Relaxed surfaces of CoTi2P2O10 (P21/c)

Miller indices refer to the conventional cell with roughly a = 7.4 Å, b = 7.5 Å, c = 7.4 Å, beta = 119.5°. A slab's termination, or an adsorbate's site, needn't be the most stable one. Unless it was free, the lattice is the bulk crystal's, which may come from another functional.

A (100) slab (4 Co, 40 O, 8 P and 8 Ti atoms, net moment 8 μB), relaxed in r2SCAN+U:
60
Lattice="7.2978 0 0 0 7.3941 0 0 0 27.567" pbc="T T F"
O 2.632 5.638 7.573
O 6.395 5.405 7.662
Co 6.998 7.118 7.94
O 6.452 1.357 8.635
P 2.709 6.507 8.744
O 3.972 0.03 8.844
O 1.428 0.121 8.754
O 2.816 2.346 8.857
O 5.121 3.621 8.859
P 6.339 4.539 8.912
O 0.35 3.735 9.026
Ti 4.633 1.796 9.16
Ti 1.12 2.038 9.217
O 2.601 5.785 10.128
O 6.232 5.451 10.157
O 1.069 1.83 11.044
O 4.751 1.853 11.005
Ti 2.549 5.39 11.943
Ti 6.195 5.734 12.026
O 6.982 0.082 12.115
O 3.347 3.627 12.055
P 4.607 2.787 12.227
O 0.879 4.911 12.229
P 0.954 0.915 12.273
O 5.84 3.703 12.349
O 4.523 6.198 12.263
O 2.186 0.001 12.375
O 0.9 1.828 13.491
O 4.548 1.87 13.45
Co 3.698 0.002 13.802
Co 0.074 3.699 13.776
O 2.858 5.532 14.089
O 6.526 5.571 14.127
O 5.227 0.001 15.239
O 1.585 3.695 15.196
O 2.888 1.215 15.342
O 6.547 2.498 15.323
P 2.816 4.609 15.3
O 4.088 3.778 15.447
P 6.461 6.478 15.359
O 0.422 7.32 15.539
Ti 1.218 1.689 15.638
Ti 4.873 2.036 15.551
O 2.703 5.512 16.537
O 6.321 5.535 16.572
O 4.815 1.769 17.421
O 1.179 2.088 17.452
Ti 6.439 5.491 18.42
Ti 2.654 5.728 18.364
O 3.424 0.028 18.541
P 4.725 0.842 18.657
O 7.101 3.721 18.739
O 0.957 6.04 18.722
O 5.95 7.324 18.689
P 1.069 2.807 18.839
O 2.348 3.814 18.835
O 4.622 5.053 18.946
Co 4.08 3.419 19.647
O 4.67 1.698 19.913
O 1.144 1.933 20.006

A (100) slab with OH added as an adsorbate (4 Co, 1 H, 41 O, 8 P and 8 Ti atoms, net moment 9 μB), relaxed in r2SCAN+U with the first 17 atoms held:
62
Lattice="7.2978 0 0 0 7.3941 0 0 0 27.567" pbc="T T F"
O 2.6 5.641 6.333
O 6.306 5.348 6.383
Co 6.943 7.05 6.76
O 6.387 1.356 7.386
O 1.415 0.121 7.524
P 2.687 6.507 7.505
O 3.951 0.021 7.61
O 2.797 2.349 7.585
O 5.081 3.636 7.736
P 6.311 4.53 7.666
O 0.316 3.716 7.756
Ti 4.625 1.786 7.928
Ti 1.12 2.037 7.959
O 6.298 5.521 8.864
O 2.581 5.774 8.885
O 1.083 1.843 9.793
O 4.726 1.818 9.778
O 3.348 3.647 10.742
Ti 2.549 5.39 10.699
Ti 6.207 5.746 10.763
O 6.991 0.105 10.9
P 0.967 0.936 11.026
P 4.602 2.809 10.952
O 0.872 4.92 10.989
O 4.536 6.203 10.984
O 2.19 0.011 11.133
O 5.845 3.714 11.05
O 0.944 1.871 12.235
O 4.506 1.937 12.205
Co 3.684 0.008 12.533
Co 0.109 3.734 12.536
O 2.878 5.5 12.817
O 6.5 5.545 12.887
O 5.237 0.061 13.843
O 6.569 2.551 14.035
O 2.872 1.237 14.094
O 1.59 3.743 14.068
P 2.829 4.678 14.11
P 6.426 6.512 14.072
O 0.411 7.329 14.222
Ti 1.21 1.683 14.347
Ti 4.889 2.088 14.25
O 4.087 3.814 14.265
O 2.762 5.699 15.247
O 6.202 5.672 15.343
O 4.937 1.614 16.048
O 1.074 1.849 16.272
O 2.493 3.799 16.894
Ti 6.318 5.491 17.191
Ti 2.56 5.869 17.153
O 3.391 0.13 17.336
P 4.714 0.922 17.402
P 1.23 2.906 17.363
O 0.875 6.131 17.377
O 7.252 3.721 17.476
O 4.769 4.776 17.707
O 5.85 7.326 17.687
O 4.613 2.026 18.441
Co 3.504 3.53 18.408
O 1.857 2.482 18.698
O 2.711 5.089 19.037
H 1.841 4.896 19.408

A (100) slab with O added as an adsorbate (4 Co, 41 O, 8 P and 8 Ti atoms, net moment 10 μB), relaxed in r2SCAN+U with the first 17 atoms held:
61
Lattice="7.2978 0 0 0 7.3941 0 0 0 27.567" pbc="T T F"
O 2.6 5.641 6.333
O 6.306 5.348 6.383
Co 6.943 7.05 6.76
O 6.387 1.356 7.386
O 1.415 0.121 7.524
P 2.687 6.507 7.505
O 3.951 0.021 7.61
O 2.797 2.349 7.585
O 5.081 3.636 7.736
P 6.311 4.53 7.666
O 0.316 3.716 7.756
Ti 4.625 1.786 7.928
Ti 1.12 2.037 7.959
O 6.298 5.521 8.864
O 2.581 5.774 8.885
O 1.083 1.843 9.793
O 4.726 1.818 9.778
Ti 2.552 5.394 10.698
O 3.35 3.641 10.787
Ti 6.211 5.744 10.762
O 6.992 0.094 10.873
P 0.965 0.929 11.023
P 4.606 2.796 10.965
O 0.879 4.916 10.986
O 4.538 6.196 10.997
O 2.193 0.008 11.126
O 5.847 3.708 11.058
O 0.92 1.846 12.237
O 4.54 1.905 12.206
Co 3.696 0.016 12.542
Co 0.083 3.711 12.523
O 2.869 5.544 12.851
O 6.53 5.561 12.886
O 5.24 0.028 13.919
O 1.591 3.715 13.963
O 2.889 1.223 14.087
O 6.556 2.525 14.054
P 2.823 4.628 14.069
P 6.46 6.501 14.092
O 4.093 3.795 14.214
Ti 4.884 2.054 14.275
O 0.427 7.33 14.274
Ti 1.224 1.701 14.38
O 2.721 5.53 15.313
O 6.275 5.613 15.346
O 4.857 1.682 16.11
O 1.171 2.083 16.195
Ti 2.653 5.724 17.145
Ti 6.453 5.512 17.184
O 3.42 0.038 17.357
P 4.713 0.877 17.414
O 7.099 3.748 17.449
O 0.948 6.055 17.47
P 1.051 2.812 17.574
O 2.328 3.808 17.57
O 5.907 7.332 17.577
O 4.631 4.966 17.692
O 4.641 1.898 18.543
O 1.095 1.948 18.749
Co 3.959 3.592 18.726
O 3.385 4.529 19.99

A (100) slab with O added as an adsorbate (4 Co, 41 O, 8 P and 8 Ti atoms, net moment 12 μB), relaxed in r2SCAN+U with the first 17 atoms held:
61
Lattice="7.2978 0 0 0 7.3941 0 0 0 27.567" pbc="T T F"
O 2.6 5.641 6.333
O 6.306 5.348 6.383
Co 6.943 7.05 6.76
O 6.387 1.356 7.386
O 1.415 0.121 7.524
P 2.687 6.507 7.505
O 3.951 0.021 7.61
O 2.797 2.349 7.585
O 5.081 3.636 7.736
P 6.311 4.53 7.666
O 0.316 3.716 7.756
Ti 4.625 1.786 7.928
Ti 1.12 2.037 7.959
O 6.298 5.521 8.864
O 2.581 5.774 8.885
O 1.083 1.843 9.793
O 4.726 1.818 9.778
Ti 2.553 5.393 10.698
O 3.351 3.638 10.794
Ti 6.212 5.742 10.764
O 6.994 0.091 10.868
P 0.966 0.926 11.02
P 4.608 2.793 10.966
O 0.88 4.914 10.985
O 4.538 6.192 10.999
O 2.195 0.007 11.124
O 5.849 3.706 11.059
O 0.914 1.839 12.237
O 4.546 1.899 12.206
Co 3.699 0.013 12.544
Co 0.084 3.708 12.522
O 2.867 5.546 12.853
O 6.531 5.563 12.888
O 5.239 0.022 13.929
O 1.593 3.711 13.952
O 2.892 1.218 14.085
O 6.554 2.521 14.056
P 2.822 4.625 14.067
P 6.461 6.495 14.1
O 4.093 3.792 14.209
Ti 4.882 2.05 14.273
O 0.425 7.328 14.283
Ti 1.226 1.697 14.379
O 2.713 5.519 15.317
O 6.28 5.602 15.349
O 4.841 1.681 16.114
O 1.177 2.092 16.189
Ti 2.653 5.707 17.15
Ti 6.449 5.504 17.19
O 3.422 0.023 17.363
P 4.707 0.866 17.408
O 7.103 3.741 17.455
O 0.95 6.043 17.474
P 1.058 2.809 17.577
O 2.344 3.795 17.579
O 5.909 7.331 17.575
O 4.632 4.95 17.677
O 4.622 1.892 18.543
O 1.095 1.93 18.741
Co 3.978 3.582 18.764
O 3.49 4.496 19.973

A (100) slab with O added as an adsorbate (4 Co, 41 O, 8 P and 8 Ti atoms, net moment 12 μB), relaxed in r2SCAN+U with the first 17 atoms held:
61
Lattice="7.2978 0 0 0 7.3941 0 0 0 27.567" pbc="T T F"
O 2.6 5.641 6.333
O 6.306 5.348 6.383
Co 6.943 7.05 6.76
O 6.387 1.356 7.386
O 1.415 0.121 7.524
P 2.687 6.507 7.505
O 3.951 0.021 7.61
O 2.797 2.349 7.585
O 5.081 3.636 7.736
P 6.311 4.53 7.666
O 0.316 3.716 7.756
Ti 4.625 1.786 7.928
Ti 1.12 2.037 7.959
O 6.298 5.521 8.864
O 2.581 5.774 8.885
O 1.083 1.843 9.793
O 4.726 1.818 9.778
Ti 2.554 5.393 10.699
O 3.353 3.643 10.778
Ti 6.211 5.743 10.763
O 6.995 0.096 10.887
P 0.968 0.932 11.024
P 4.608 2.799 10.963
O 0.88 4.919 10.989
O 4.539 6.198 10.994
O 2.196 0.011 11.13
O 5.851 3.709 11.05
O 0.93 1.86 12.232
O 4.538 1.916 12.208
Co 3.699 0.015 12.541
Co 0.088 3.714 12.526
O 2.878 5.531 12.849
O 6.509 5.545 12.885
O 5.245 0.031 13.904
O 6.552 2.524 14.047
O 1.589 3.723 13.992
O 2.897 1.225 14.086
P 2.823 4.636 14.083
P 6.463 6.502 14.078
O 4.089 3.797 14.248
O 0.439 7.323 14.217
Ti 4.881 2.055 14.278
Ti 1.225 1.693 14.363
O 2.722 5.573 15.304
O 6.295 5.643 15.35
O 4.863 1.642 16.111
O 1.122 2.006 16.183
Ti 2.673 5.706 17.147
Ti 6.47 5.505 17.186
O 3.428 0.022 17.395
P 4.719 0.861 17.424
O 7.103 3.73 17.403
O 2.352 3.756 17.436
P 1.054 2.795 17.534
O 0.962 6.024 17.493
O 4.634 4.933 17.622
O 5.912 7.323 17.625
O 4.624 1.916 18.536
O 1.125 1.981 18.743
Co 3.916 3.588 18.701
O 3.315 4.579 19.801

A (100) slab with O added as an adsorbate (4 Co, 41 O, 8 P and 8 Ti atoms, net moment 14 μB), relaxed in r2SCAN+U with the first 17 atoms held:
61
Lattice="7.2978 0 0 0 7.3941 0 0 0 27.567" pbc="T T F"
O 2.6 5.641 6.333
O 6.306 5.348 6.383
Co 6.943 7.05 6.76
O 6.387 1.356 7.386
O 1.415 0.121 7.524
P 2.687 6.507 7.505
O 3.951 0.021 7.61
O 2.797 2.349 7.585
O 5.081 3.636 7.736
P 6.311 4.53 7.666
O 0.316 3.716 7.756
Ti 4.625 1.786 7.928
Ti 1.12 2.037 7.959
O 6.298 5.521 8.864
O 2.581 5.774 8.885
O 1.083 1.843 9.793
O 4.726 1.818 9.778
Ti 2.55 5.389 10.696
O 3.348 3.635 10.789
Ti 6.209 5.744 10.762
O 6.992 0.093 10.869
P 0.964 0.928 11.021
P 4.605 2.792 10.968
O 0.877 4.913 10.984
O 4.537 6.199 10.993
O 2.192 0.007 11.128
O 5.844 3.707 11.06
O 0.913 1.843 12.238
O 4.541 1.901 12.21
Co 3.699 0.016 12.543
Co 0.076 3.71 12.521
O 2.875 5.534 12.832
O 6.52 5.567 12.879
O 5.231 0.022 13.944
O 1.586 3.714 13.954
O 2.889 1.22 14.094
O 6.546 2.52 14.059
P 2.818 4.626 14.055
P 6.456 6.494 14.096
O 4.085 3.79 14.219
Ti 4.876 2.051 14.293
O 0.421 7.327 14.271
Ti 1.219 1.696 14.375
O 2.711 5.551 15.279
O 6.284 5.586 15.334
O 4.843 1.722 16.149
O 1.157 2.082 16.187
Ti 2.646 5.736 17.11
Ti 6.43 5.496 17.177
O 3.429 0.032 17.336
P 4.727 0.855 17.419
O 0.949 6.046 17.444
O 7.093 3.731 17.464
O 2.338 3.815 17.534
O 5.934 7.321 17.528
P 1.057 2.816 17.567
O 4.625 4.987 17.69
O 4.658 1.78 18.629
Co 3.979 3.491 18.626
O 1.154 1.954 18.74
O 3.553 3.986 20.222

A (100) slab with O2H added as an adsorbate (4 Co, 1 H, 42 O, 8 P and 8 Ti atoms, net moment 13 μB), relaxed in r2SCAN+U with the first 17 atoms held:
63
Lattice="7.2978 0 0 0 7.3941 0 0 0 27.567" pbc="T T F"
O 2.6 5.641 6.333
O 6.306 5.348 6.383
Co 6.943 7.05 6.76
O 6.387 1.356 7.386
O 1.415 0.121 7.524
P 2.687 6.507 7.505
O 3.951 0.021 7.61
O 2.797 2.349 7.585
O 5.081 3.636 7.736
P 6.311 4.53 7.666
O 0.316 3.716 7.756
Ti 4.625 1.786 7.928
Ti 1.12 2.037 7.959
O 6.298 5.521 8.864
O 2.581 5.774 8.885
O 1.083 1.843 9.793
O 4.726 1.818 9.778
Ti 2.549 5.39 10.697
O 3.349 3.633 10.803
Ti 6.207 5.746 10.762
O 6.99 0.093 10.86
P 0.963 0.926 11.02
P 4.607 2.789 10.97
O 0.877 4.913 10.983
O 4.533 6.199 10.995
O 2.19 0.007 11.126
O 5.844 3.706 11.063
O 0.905 1.839 12.237
O 4.554 1.89 12.209
Co 3.701 0.012 12.546
Co 0.073 3.708 12.521
O 2.861 5.544 12.84
O 6.521 5.577 12.869
O 1.586 3.706 13.944
O 5.23 0.015 13.975
O 2.891 1.218 14.08
O 6.547 2.514 14.069
P 2.814 4.623 14.054
P 6.461 6.489 14.097
O 4.088 3.795 14.196
Ti 4.873 2.053 14.287
O 0.424 7.326 14.273
Ti 1.223 1.693 14.376
O 2.696 5.526 15.294
O 6.317 5.551 15.316
O 4.787 1.763 16.151
O 1.182 2.078 16.19
Ti 2.653 5.718 17.127
Ti 6.429 5.483 17.163
O 3.431 0.024 17.343
P 4.721 0.862 17.398
O 7.111 3.726 17.455
O 0.962 6.029 17.489
O 5.94 7.337 17.455
P 1.071 2.805 17.572
O 2.363 3.792 17.568
O 4.651 5.007 17.701
O 4.673 1.775 18.623
O 1.126 1.937 18.745
Co 4 3.488 18.689
O 3.327 4.213 20.252
O 4.682 4.184 20.706
H 4.903 5.13 20.752

A (100) slab with O2H added as an adsorbate (4 Co, 1 H, 42 O, 8 P and 8 Ti atoms, net moment 11 μB), relaxed in r2SCAN+U with the first 17 atoms held:
63
Lattice="7.2978 0 0 0 7.3941 0 0 0 27.567" pbc="T T F"
O 2.6 5.641 6.333
O 6.306 5.348 6.383
Co 6.943 7.05 6.76
O 6.387 1.356 7.386
O 1.415 0.121 7.524
P 2.687 6.507 7.505
O 3.951 0.021 7.61
O 2.797 2.349 7.585
O 5.081 3.636 7.736
P 6.311 4.53 7.666
O 0.316 3.716 7.756
Ti 4.625 1.786 7.928
Ti 1.12 2.037 7.959
O 6.298 5.521 8.864
O 2.581 5.774 8.885
O 1.083 1.843 9.793
O 4.726 1.818 9.778
Ti 2.55 5.387 10.7
O 3.348 3.638 10.774
Ti 6.206 5.746 10.762
O 6.993 0.102 10.89
P 0.97 0.93 11.021
P 4.604 2.794 10.967
O 0.874 4.919 10.988
O 4.534 6.205 10.986
O 2.196 0.01 11.134
O 5.844 3.708 11.055
O 0.939 1.867 12.228
O 4.528 1.912 12.214
Co 3.708 0.011 12.545
Co 0.081 3.727 12.527
O 2.878 5.517 12.824
O 6.484 5.557 12.871
O 5.232 0.037 13.943
O 6.549 2.536 14.037
O 1.585 3.72 14.006
O 2.894 1.233 14.104
P 2.816 4.651 14.083
P 6.451 6.498 14.08
O 4.081 3.806 14.249
O 0.431 7.33 14.176
Ti 1.216 1.678 14.317
Ti 4.882 2.076 14.306
O 2.704 5.621 15.262
O 6.332 5.622 15.332
O 4.911 1.749 16.159
O 1.042 1.912 16.201
Ti 2.712 5.732 17.133
O 2.393 3.764 17.216
Ti 6.34 5.486 17.196
O 3.47 0.072 17.306
P 4.771 0.883 17.424
P 1.105 2.867 17.394
O 7.122 3.682 17.495
O 4.69 5.067 17.605
O 1.043 6.006 17.586
O 6.002 7.38 17.573
O 4.638 1.792 18.654
O 1.486 2.144 18.711
Co 3.226 2.955 18.916
O 2.77 5.587 19.531
H 1.88 5.919 19.761
O 2.822 4.333 20.095

A (100) slab with O2H added as an adsorbate (4 Co, 1 H, 42 O, 8 P and 8 Ti atoms, net moment 11 μB), relaxed in r2SCAN+U with the first 17 atoms held:
63
Lattice="7.2978 0 0 0 7.3941 0 0 0 27.567" pbc="T T F"
O 2.6 5.641 6.333
O 6.306 5.348 6.383
Co 6.943 7.05 6.76
O 6.387 1.356 7.386
O 1.415 0.121 7.524
P 2.687 6.507 7.505
O 3.951 0.021 7.61
O 2.797 2.349 7.585
O 5.081 3.636 7.736
P 6.311 4.53 7.666
O 0.316 3.716 7.756
Ti 4.625 1.786 7.928
Ti 1.12 2.037 7.959
O 6.298 5.521 8.864
O 2.581 5.774 8.885
O 1.083 1.843 9.793
O 4.726 1.818 9.778
Ti 2.549 5.387 10.699
O 3.347 3.637 10.773
Ti 6.206 5.747 10.761
O 6.994 0.101 10.888
P 0.969 0.932 11.022
P 4.604 2.797 10.964
O 0.873 4.918 10.988
O 4.536 6.207 10.984
O 2.195 0.012 11.132
O 5.843 3.711 11.056
O 0.934 1.864 12.232
O 4.53 1.913 12.212
Co 3.704 0.011 12.542
Co 0.085 3.73 12.529
O 2.875 5.513 12.812
O 6.494 5.561 12.876
O 5.228 0.039 13.935
O 6.553 2.542 14.037
O 1.583 3.731 14.021
O 2.886 1.238 14.099
P 2.817 4.659 14.08
P 6.443 6.497 14.088
O 4.08 3.81 14.247
O 0.42 7.33 14.213
Ti 1.211 1.68 14.327
Ti 4.883 2.079 14.293
O 2.728 5.659 15.237
O 6.294 5.615 15.337
O 4.921 1.744 16.141
O 1.046 1.909 16.215
O 2.393 3.802 17.14
Ti 2.696 5.77 17.111
Ti 6.33 5.471 17.2
O 3.483 0.089 17.309
P 4.789 0.894 17.419
P 1.131 2.88 17.394
O 7.142 3.686 17.51
O 1.027 6.027 17.547
O 4.683 5.021 17.644
O 5.996 7.36 17.57
O 4.697 1.837 18.62
O 1.58 2.202 18.705
Co 3.332 3.089 18.802
O 2.794 5.69 19.506
H 1.908 6.011 19.763
O 2.857 4.418 20.032

A (100) slab with O2H added as an adsorbate (4 Co, 1 H, 42 O, 8 P and 8 Ti atoms, net moment 11 μB), relaxed in r2SCAN+U with the first 17 atoms held:
63
Lattice="7.2978 0 0 0 7.3941 0 0 0 27.567" pbc="T T F"
O 2.6 5.641 6.333
O 6.306 5.348 6.383
Co 6.943 7.05 6.76
O 6.387 1.356 7.386
O 1.415 0.121 7.524
P 2.687 6.507 7.505
O 3.951 0.021 7.61
O 2.797 2.349 7.585
O 5.081 3.636 7.736
P 6.311 4.53 7.666
O 0.316 3.716 7.756
Ti 4.625 1.786 7.928
Ti 1.12 2.037 7.959
O 6.298 5.521 8.864
O 2.581 5.774 8.885
O 1.083 1.843 9.793
O 4.726 1.818 9.778
Ti 2.548 5.387 10.696
O 3.349 3.631 10.8
Ti 6.207 5.747 10.76
O 6.99 0.095 10.861
P 0.963 0.927 11.021
P 4.607 2.788 10.971
O 0.877 4.908 10.98
O 4.535 6.201 10.993
O 2.19 0.007 11.13
O 5.844 3.706 11.064
O 0.907 1.84 12.24
O 4.554 1.891 12.212
Co 3.704 0.013 12.546
Co 0.072 3.708 12.521
O 2.869 5.536 12.829
O 6.523 5.58 12.859
O 1.587 3.708 13.949
O 5.233 0.014 13.979
P 2.817 4.624 14.048
O 2.894 1.217 14.088
O 6.546 2.513 14.075
P 6.466 6.49 14.089
O 4.086 3.791 14.204
Ti 4.873 2.051 14.301
O 0.428 7.327 14.265
Ti 1.225 1.693 14.38
O 2.705 5.545 15.274
O 6.33 5.541 15.299
O 4.791 1.777 16.174
O 1.183 2.066 16.199
Ti 6.451 5.485 17.144
Ti 2.662 5.72 17.107
O 3.454 0.014 17.347
P 4.747 0.852 17.412
O 5.97 7.329 17.416
O 7.119 3.723 17.46
O 2.362 3.811 17.541
O 0.975 6.04 17.48
P 1.088 2.815 17.571
O 4.674 5.028 17.678
Co 4.064 3.469 18.568
O 4.728 1.721 18.659
O 1.172 1.967 18.759
O 3.625 4.35 20.195
O 4.676 4.883 20.851
H 4.421 5.818 20.969

A (100) slab with O2H added as an adsorbate (4 Co, 1 H, 42 O, 8 P and 8 Ti atoms, net moment 13 μB), relaxed in r2SCAN+U with the first 17 atoms held:
63
Lattice="7.2978 0 0 0 7.3941 0 0 0 27.567" pbc="T T F"
O 2.6 5.641 6.333
O 6.306 5.348 6.383
Co 6.943 7.05 6.76
O 6.387 1.356 7.386
O 1.415 0.121 7.524
P 2.687 6.507 7.505
O 3.951 0.021 7.61
O 2.797 2.349 7.585
O 5.081 3.636 7.736
P 6.311 4.53 7.666
O 0.316 3.716 7.756
Ti 4.625 1.786 7.928
Ti 1.12 2.037 7.959
O 6.298 5.521 8.864
O 2.581 5.774 8.885
O 1.083 1.843 9.793
O 4.726 1.818 9.778
Ti 2.548 5.389 10.695
O 3.347 3.631 10.807
Ti 6.208 5.746 10.761
O 6.99 0.094 10.859
P 0.962 0.926 11.02
P 4.606 2.788 10.971
O 0.876 4.91 10.98
O 4.533 6.196 10.991
O 2.19 0.006 11.127
O 5.844 3.705 11.063
O 0.91 1.836 12.24
O 4.553 1.887 12.209
Co 3.701 0.013 12.545
Co 0.074 3.707 12.519
O 2.863 5.542 12.83
O 6.524 5.581 12.867
O 1.587 3.705 13.942
O 5.231 0.017 13.971
P 2.816 4.621 14.043
O 2.892 1.221 14.094
O 6.55 2.515 14.068
P 6.462 6.489 14.099
O 4.09 3.793 14.186
Ti 4.876 2.053 14.292
O 0.423 7.327 14.285
Ti 1.223 1.695 14.384
O 2.7 5.532 15.275
O 6.309 5.548 15.313
O 4.807 1.779 16.161
O 1.182 2.09 16.2
Ti 2.654 5.734 17.104
Ti 6.428 5.491 17.161
O 3.44 0.03 17.311
P 4.735 0.861 17.4
O 5.957 7.339 17.439
O 7.108 3.731 17.474
O 0.967 6.042 17.471
P 1.072 2.819 17.581
O 2.357 3.813 17.57
O 4.651 5.027 17.685
O 4.679 1.735 18.646
Co 4.023 3.47 18.597
O 1.152 1.956 18.758
O 3.724 4.114 20.331
O 4.9 4.115 21.055
H 4.729 4.808 21.714

A (100) slab with O2H added as an adsorbate (4 Co, 1 H, 42 O, 8 P and 8 Ti atoms, net moment 13 μB), relaxed in r2SCAN+U with the first 17 atoms held:
63
Lattice="7.2978 0 0 0 7.3941 0 0 0 27.567" pbc="T T F"
O 2.6 5.641 6.333
O 6.306 5.348 6.383
Co 6.943 7.05 6.76
O 6.387 1.356 7.386
O 1.415 0.121 7.524
P 2.687 6.507 7.505
O 3.951 0.021 7.61
O 2.797 2.349 7.585
O 5.081 3.636 7.736
P 6.311 4.53 7.666
O 0.316 3.716 7.756
Ti 4.625 1.786 7.928
Ti 1.12 2.037 7.959
O 6.298 5.521 8.864
O 2.581 5.774 8.885
O 1.083 1.843 9.793
O 4.726 1.818 9.778
Ti 2.553 5.391 10.701
O 3.35 3.641 10.779
Ti 6.205 5.745 10.762
O 6.994 0.1 10.888
P 0.971 0.929 11.019
P 4.606 2.796 10.965
O 0.878 4.92 10.988
O 4.532 6.201 10.992
O 2.197 0.01 11.133
O 5.847 3.707 11.052
O 0.941 1.867 12.225
O 4.531 1.911 12.211
Co 0.089 3.729 12.526
Co 3.706 0.006 12.551
O 2.866 5.529 12.854
O 6.489 5.556 12.861
O 5.241 0.041 13.931
O 6.553 2.538 14.032
O 1.588 3.712 14.012
O 2.896 1.23 14.098
P 2.815 4.65 14.107
P 6.459 6.5 14.068
O 4.085 3.803 14.243
O 0.44 7.33 14.16
Ti 1.221 1.676 14.306
Ti 4.885 2.079 14.288
O 2.707 5.58 15.314
O 6.338 5.626 15.317
O 4.892 1.743 16.146
O 1.031 1.891 16.192
Ti 6.342 5.493 17.18
Ti 2.705 5.723 17.203
O 3.45 0.082 17.329
O 2.385 3.703 17.281
P 4.76 0.877 17.406
P 1.053 2.825 17.398
O 7.095 3.672 17.455
O 4.695 5.087 17.558
O 1.024 5.994 17.583
O 5.992 7.391 17.574
O 4.636 1.834 18.622
O 1.392 2.108 18.719
Co 3.169 2.872 18.888
O 2.777 5.478 19.502
H 1.874 5.611 19.836
O 3.174 4.248 20.097

A (100) slab (4 Co, 40 O, 8 P and 8 Ti atoms, net moment 12 μB), relaxed in r2SCAN+U with the first 17 atoms held:
60
Lattice="7.2978 0 0 0 7.3941 0 0 0 27.567" pbc="T T F"
O 2.6 5.641 6.333
O 6.306 5.348 6.383
Co 6.943 7.05 6.76
O 6.387 1.356 7.386
O 1.415 0.121 7.524
P 2.687 6.507 7.505
O 3.951 0.021 7.61
O 2.797 2.349 7.585
O 5.081 3.636 7.736
P 6.311 4.53 7.666
O 0.316 3.716 7.756
Ti 4.625 1.786 7.928
Ti 1.12 2.037 7.959
O 6.298 5.521 8.864
O 2.581 5.774 8.885
O 1.083 1.843 9.793
O 4.726 1.818 9.778
O 3.337 3.633 10.744
Ti 2.539 5.379 10.694
Ti 6.198 5.753 10.758
O 6.983 0.107 10.889
P 0.959 0.937 11.026
P 4.593 2.798 10.962
O 0.861 4.918 10.989
O 4.532 6.222 10.97
O 2.18 0.011 11.144
O 5.829 3.716 11.061
O 0.918 1.868 12.237
O 4.506 1.928 12.218
Co 3.693 0.018 12.531
Co 0.07 3.731 12.531
O 2.901 5.477 12.76
O 6.482 5.564 12.889
O 5.204 0.036 13.936
O 6.531 2.542 14.047
O 1.565 3.756 14.023
O 2.863 1.249 14.105
P 2.809 4.669 14.054
P 6.419 6.495 14.103
O 0.39 7.333 14.246
Ti 4.862 2.074 14.313
O 4.056 3.813 14.289
Ti 1.188 1.69 14.351
O 2.734 5.764 15.135
O 6.252 5.602 15.35
O 4.924 1.703 16.156
O 1.041 1.916 16.23
O 2.362 3.899 16.898
Ti 2.64 5.842 16.993
Ti 6.339 5.446 17.209
O 3.502 0.077 17.372
P 1.185 2.938 17.378
P 4.825 0.865 17.46
O 7.155 3.703 17.498
O 0.995 6.041 17.469
O 6.008 7.291 17.559
O 4.629 4.967 17.712
Co 3.672 3.275 18.285
O 4.823 1.812 18.64
O 1.779 2.42 18.664

A (100) slab with OH added as an adsorbate (4 Co, 1 H, 41 O, 8 P and 8 Ti atoms, net moment 11 μB), relaxed in r2SCAN+U with the first 17 atoms held:
62
Lattice="7.2978 0 0 0 7.3941 0 0 0 27.567" pbc="T T F"
O 2.6 5.641 6.333
O 6.306 5.348 6.383
Co 6.943 7.05 6.76
O 6.387 1.356 7.386
O 1.415 0.121 7.524
P 2.687 6.507 7.505
O 3.951 0.021 7.61
O 2.797 2.349 7.585
O 5.081 3.636 7.736
P 6.311 4.53 7.666
O 0.316 3.716 7.756
Ti 4.625 1.786 7.928
Ti 1.12 2.037 7.959
O 6.298 5.521 8.864
O 2.581 5.774 8.885
O 1.083 1.843 9.793
O 4.726 1.818 9.778
Ti 2.556 5.392 10.701
O 3.353 3.631 10.82
Ti 6.208 5.746 10.761
O 6.996 0.089 10.851
P 0.969 0.919 11.015
P 4.611 2.784 10.974
O 0.883 4.91 10.975
O 4.534 6.193 11.006
O 2.2 0.004 11.12
O 5.849 3.701 11.065
O 0.914 1.822 12.239
O 4.565 1.873 12.205
Co 0.093 3.71 12.506
Co 3.7 0.007 12.566
O 6.532 5.597 12.849
O 2.844 5.566 12.867
O 1.599 3.69 13.918
O 5.233 0.017 14.008
O 6.561 2.52 14.041
O 2.902 1.227 14.104
O 4.104 3.79 14.145
P 2.817 4.621 14.07
P 6.461 6.483 14.095
Ti 4.89 2.075 14.272
O 0.421 7.317 14.308
Ti 1.229 1.695 14.372
O 2.725 5.436 15.35
O 6.295 5.484 15.27
O 4.878 1.923 16.193
O 1.156 2.14 16.175
O 3.492 0.046 16.991
Ti 6.381 5.452 17.11
Ti 2.69 5.767 17.226
O 0.893 6.06 17.233
P 4.761 0.847 17.303
O 5.978 7.322 17.306
P 1.06 2.802 17.585
O 7.082 3.705 17.569
O 2.299 3.82 17.654
O 4.623 5.054 17.714
Co 4.091 3.323 18.322
O 4.645 1.576 18.638
O 1.168 1.821 18.68
H 1.766 0.007 18.955
O 2.038 6.448 19.022
